Relaxed structures: P-3m1 PtTe2(0001) on Fd-3m LiZn(110)

11 cells of PtTe2(0001) on 6 of LiZn(110), with [5-4-10] along [1-1-1]; the film is strained by +3.6% and −2.9% in the plane and +0.1% along its normal. The learned potential PET-MAD placed the film on the substrate, for up to three pairs of terminations. DFT then relaxed up to 6 Å on each side of the interface, with the rest of the substrate held and the rest of the film rigid, and the same atoms of each slab alone.

The interface (72 Li, 33 Pt, 66 Te and 72 Zn atoms), relaxed in r2SCAN+rVV10:
243
Lattice="8.5933 6.0764 0 -8.5933 12.1528 0 0 0 40.32" pbc="T T F"
Li 2.149 2.916 6.909
Li 0.003 4.678 6.914
Li 4.299 4.678 6.914
Li -2.147 8.993 6.909
Li 2.149 8.993 6.909
Li 6.446 8.993 6.909
Li -4.294 10.754 6.914
Li 0.003 10.754 6.914
Li 4.299 10.754 6.914
Li -2.147 15.069 6.909
Li 2.149 15.069 6.909
Li 0.003 16.83 6.914
Zn 0.001 1.4 7.191
Zn -2.147 6.196 7.187
Zn 2.15 6.196 7.187
Zn 6.446 6.196 7.187
Zn -4.296 7.476 7.191
Zn 0.001 7.476 7.191
Zn 4.298 7.476 7.191
Zn -6.444 12.272 7.187
Zn -2.147 12.272 7.187
Zn 2.15 12.272 7.187
Zn -4.296 13.552 7.191
Zn 0.001 13.552 7.191
Zn 0 3.077 9.092
Zn 4.296 3.077 9.092
Zn -2.148 4.522 9.091
Zn 2.149 4.522 9.091
Zn -4.297 9.153 9.092
Zn 0 9.153 9.092
Zn 4.296 9.153 9.092
Zn -6.445 10.598 9.091
Zn -2.148 10.598 9.091
Zn 2.149 10.598 9.091
Zn 0 15.23 9.092
Zn -2.148 16.674 9.091
Li 2.15 1.594 9.259
Li 0.002 6.001 9.264
Li 4.298 6.001 9.264
Li -2.147 7.671 9.259
Li 2.15 7.671 9.259
Li 6.447 7.671 9.259
Li -4.295 12.077 9.264
Li 0.002 12.077 9.264
Li 4.298 12.077 9.264
Li -2.147 13.747 9.259
Li 2.15 13.747 9.259
Li 0.002 18.154 9.264
Zn 0.001 1.546 11.258
Li -2.146 3.075 11.286
Li 2.15 3.075 11.286
Li 0.002 4.521 11.288
Li 4.299 4.521 11.288
Zn -2.147 6.05 11.258
Zn 2.15 6.05 11.258
Zn 6.447 6.05 11.258
Zn -4.296 7.623 11.258
Zn 0.001 7.623 11.258
Zn 4.297 7.623 11.258
Li -6.443 9.151 11.286
Li -2.146 9.151 11.286
Li 2.15 9.151 11.286
Li -4.295 10.598 11.288
Li 0.002 10.598 11.288
Li 4.299 10.598 11.288
Zn -6.443 12.126 11.258
Zn -2.147 12.126 11.258
Zn 2.15 12.126 11.258
Zn -4.296 13.699 11.258
Zn 0.001 13.699 11.258
Li -2.146 15.228 11.286
Li 0.002 16.674 11.288
Li 8.569 6.077 13.341
Li -2.138 7.599 13.319
Li -4.314 12.159 13.335
Li 2.154 13.666 13.329
Zn 0.004 3.053 13.438
Zn -2.14 4.55 13.414
Zn 2.146 4.536 13.435
Li -4.292 6.092 13.365
Li 0.01 6.095 13.363
Li 4.295 6.09 13.37
Li 2.155 7.61 13.35
Li 6.444 7.594 13.36
Zn -4.293 9.111 13.426
Zn -0.003 9.134 13.442
Zn 4.301 9.139 13.436
Zn -6.462 10.638 13.429
Zn 2.145 10.649 13.39
Zn -2.165 10.652 13.406
Li -0.004 12.166 13.356
Li -6.458 13.647 13.376
Li -2.155 13.65 13.369
Zn -4.301 15.174 13.41
Zn 0.001 15.163 13.401
Zn -2.159 16.688 13.457
Li 4.283 4.563 15.441
Zn -2.135 6.152 15.429
Li -2.144 9.078 15.401
Li 2.16 9.13 15.434
Li 2.136 15.091 15.45
Li -0.03 16.724 15.409
Zn -0.018 1.449 15.476
Li 2.123 2.925 15.532
Li 0.017 4.715 15.52
Zn 2.183 6.144 15.463
Zn 4.3 7.586 15.515
Li 6.453 9.033 15.498
Li -4.308 10.724 15.454
Li -0.011 10.729 15.517
Zn 2.129 12.207 15.478
Zn -4.336 13.583 15.501
Zn -0.011 13.594 15.535
Li -2.181 15.03 15.548
Zn 6.423 6.136 15.557
Zn -4.312 7.508 15.589
Zn 0.023 7.537 15.591
Li 4.317 10.79 15.553
Zn -6.464 12.201 15.594
Zn -2.162 12.231 15.584
Zn -0.012 3.081 17.444
Zn -2.038 4.579 17.436
Zn -2.126 10.556 17.446
Zn 4.198 3.057 17.483
Zn 2.085 4.569 17.455
Li -2.16 7.686 17.472
Li 2.186 7.663 17.542
Zn -4.277 9.197 17.463
Zn 0.045 9.203 17.524
Zn 4.349 9.203 17.475
Zn -6.539 10.522 17.47
Zn 2.231 10.613 17.502
Zn -0.08 15.235 17.451
Zn -2.272 16.599 17.505
Li -0.08 18.084 17.535
Li 4.262 6.023 17.557
Li -4.367 12.024 17.773
Li 0.046 12.119 17.823
Li 2.192 13.775 17.755
Li 2.014 1.5 17.936
Li 6.454 7.576 17.945
Li -2.237 13.663 18.144
Li -4.136 5.966 18.237
Li -0.044 6.333 18.326
Te 2.289 12.149 19.934
Te -4.599 13.917 19.94
Te 0.899 4.386 20.008
Te -2.314 7.253 20.038
Te 1.564 8.335 20.028
Te 5.506 9.438 19.983
Te -5.442 9.99 19.992
Te -1.551 11.1 20.018
Te 0.03 0.646 20.063
Te 4.769 5.602 20.107
Te -0.662 15.015 20.069
Pt -3.912 5.564 21.414
Pt -0.004 6.64 21.439
Pt -2.318 13.321 21.428
Pt -0.762 2.798 21.483
Pt 3.166 3.915 21.491
Pt 7.057 5.035 21.508
Pt 3.92 7.79 21.505
Pt -3.119 9.448 21.471
Pt 0.77 10.512 21.459
Pt -6.23 12.221 21.455
Pt 1.57 14.402 21.476
Te 1.577 2.261 22.839
Te -1.589 4.975 22.786
Te 2.287 6.111 22.791
Te 6.223 7.236 22.843
Te -4.724 7.761 22.778
Te -0.81 8.855 22.817
Te 3.111 9.994 22.801
Te -3.936 11.663 22.772
Te -0.026 12.721 22.794
Te -3.12 15.49 22.84
Te 0.778 16.631 22.816
Te -0.131 0.557 25.372
Te 0.651 4.423 25.372
Te 4.557 5.528 25.372
Te -2.474 7.186 25.372
Te 1.432 8.29 25.372
Te 5.338 9.395 25.372
Te -5.599 9.947 25.372
Te -1.693 11.052 25.372
Te 2.213 12.157 25.372
Te -4.818 13.814 25.372
Te -0.912 14.919 25.372
Pt -0.94 2.76 26.73
Pt 2.966 3.864 26.73
Pt 6.872 4.969 26.73
Pt -0.159 6.626 26.73
Pt 3.747 7.731 26.73
Pt -3.284 9.388 26.73
Pt 0.622 10.493 26.73
Pt 4.528 11.598 26.73
Pt -6.409 12.15 26.73
Pt -2.503 13.255 26.73
Pt 1.404 14.36 26.73
Te 1.377 2.199 28.09
Te -1.747 4.961 28.09
Te 2.159 6.066 28.09
Te 6.065 7.171 28.09
Te -4.872 7.723 28.09
Te -0.966 8.828 28.09
Te 2.94 9.933 28.09
Te -4.091 11.59 28.09
Te -0.185 12.695 28.09
Te -3.31 15.457 28.09
Te 0.596 16.561 28.09
Te -0.318 0.509 30.732
Te 0.463 4.376 30.732
Te 4.37 5.481 30.732
Te -2.661 7.138 30.732
Te 1.245 8.243 30.732
Te 5.151 9.348 30.732
Te -5.786 9.9 30.732
Te -1.88 11.005 30.732
Te 2.026 12.11 30.732
Te -5.005 13.767 30.732
Te -1.099 14.872 30.732
Pt -1.137 2.707 32.088
Pt 2.769 3.811 32.088
Pt 6.676 4.916 32.088
Pt -0.355 6.573 32.088
Pt 3.551 7.678 32.088
Pt -3.48 9.335 32.088
Pt 0.426 10.44 32.088
Pt 4.332 11.545 32.088
Pt -6.605 12.097 32.088
Pt -2.699 13.202 32.088
Pt 1.207 14.307 32.088
Te 1.164 2.138 33.464
Te -1.961 4.9 33.464
Te 1.946 6.005 33.464
Te 5.851 7.109 33.464
Te -5.085 7.662 33.464
Te -1.179 8.767 33.464
Te 2.727 9.871 33.464
Te -4.304 11.528 33.464
Te -0.398 12.633 33.464
Te -3.523 15.395 33.464
Te 0.383 16.5 33.464

The strained slab of P-3m1 PtTe2(0001) alone (33 Pt and 66 Te atoms), relaxed in r2SCAN+rVV10:
99
Lattice="8.5933 6.0764 0 -8.5933 12.1528 0 0 0 26.88" pbc="T T F"
Te 0.054 0.616 6.738
Te 0.836 4.484 6.738
Te 4.742 5.588 6.737
Te -2.289 7.245 6.737
Te 1.617 8.35 6.738
Te 5.523 9.455 6.738
Te -5.414 10.007 6.738
Te -1.508 11.112 6.738
Te 2.398 12.216 6.738
Te -4.632 13.874 6.738
Te -0.727 14.979 6.737
Pt -0.765 2.81 8.117
Pt 3.14 3.914 8.117
Pt 7.046 5.018 8.117
Pt -3.89 5.572 8.117
Pt 0.016 6.677 8.117
Pt 3.922 7.781 8.117
Pt -3.109 9.437 8.117
Pt 0.797 10.543 8.117
Pt -6.234 12.201 8.117
Pt -2.327 13.306 8.117
Pt 1.577 14.409 8.117
Te 1.54 2.245 9.453
Te -1.585 5.007 9.453
Te 2.321 6.112 9.453
Te 6.227 7.216 9.453
Te -4.711 7.769 9.453
Te -0.804 8.874 9.453
Te 3.103 9.979 9.453
Te -3.928 11.635 9.452
Te -0.023 12.74 9.453
Te -3.148 15.502 9.453
Te 0.759 16.607 9.453
Te -0.154 0.566 12.083
Te 0.627 4.432 12.083
Te 4.534 5.537 12.083
Te -2.497 7.194 12.083
Te 1.409 8.299 12.083
Te 5.315 9.404 12.083
Te -5.622 9.956 12.083
Te -1.716 11.061 12.083
Te 2.19 12.166 12.083
Te -4.841 13.823 12.083
Te -0.935 14.928 12.083
Pt -0.963 2.768 13.442
Pt 2.943 3.873 13.442
Pt 6.849 4.978 13.442
Pt -0.182 6.635 13.442
Pt 3.724 7.74 13.442
Pt -3.307 9.397 13.442
Pt 0.599 10.502 13.442
Pt 4.505 11.607 13.442
Pt -6.432 12.159 13.442
Pt -2.526 13.264 13.442
Pt 1.38 14.369 13.442
Te 1.354 2.208 14.801
Te -1.771 4.97 14.801
Te 2.135 6.075 14.801
Te 6.041 7.18 14.801
Te -4.896 7.732 14.801
Te -0.99 8.837 14.801
Te 2.917 9.942 14.801
Te -4.114 11.599 14.801
Te -0.208 12.704 14.801
Te -3.333 15.466 14.801
Te 0.573 16.57 14.801
Te -0.341 0.518 17.443
Te 0.44 4.385 17.443
Te 4.346 5.49 17.443
Te -2.685 7.147 17.443
Te 1.221 8.252 17.443
Te 5.128 9.357 17.443
Te -5.809 9.909 17.443
Te -1.903 11.014 17.443
Te 2.003 12.118 17.443
Te -5.028 13.776 17.443
Te -1.122 14.88 17.443
Pt -1.16 2.716 18.799
Pt 2.746 3.82 18.799
Pt 6.652 4.925 18.799
Pt -0.379 6.582 18.799
Pt 3.527 7.687 18.799
Pt -3.504 9.344 18.799
Pt 0.403 10.449 18.799
Pt 4.309 11.554 18.799
Pt -6.628 12.106 18.799
Pt -2.722 13.211 18.799
Pt 1.184 14.316 18.799
Te 1.141 2.147 20.175
Te -1.984 4.909 20.175
Te 1.922 6.013 20.175
Te 5.828 7.118 20.175
Te -5.109 7.671 20.175
Te -1.203 8.775 20.175
Te 2.703 9.88 20.175
Te -4.327 11.537 20.175
Te -0.421 12.642 20.175
Te -3.546 15.404 20.175
Te 0.36 16.509 20.175
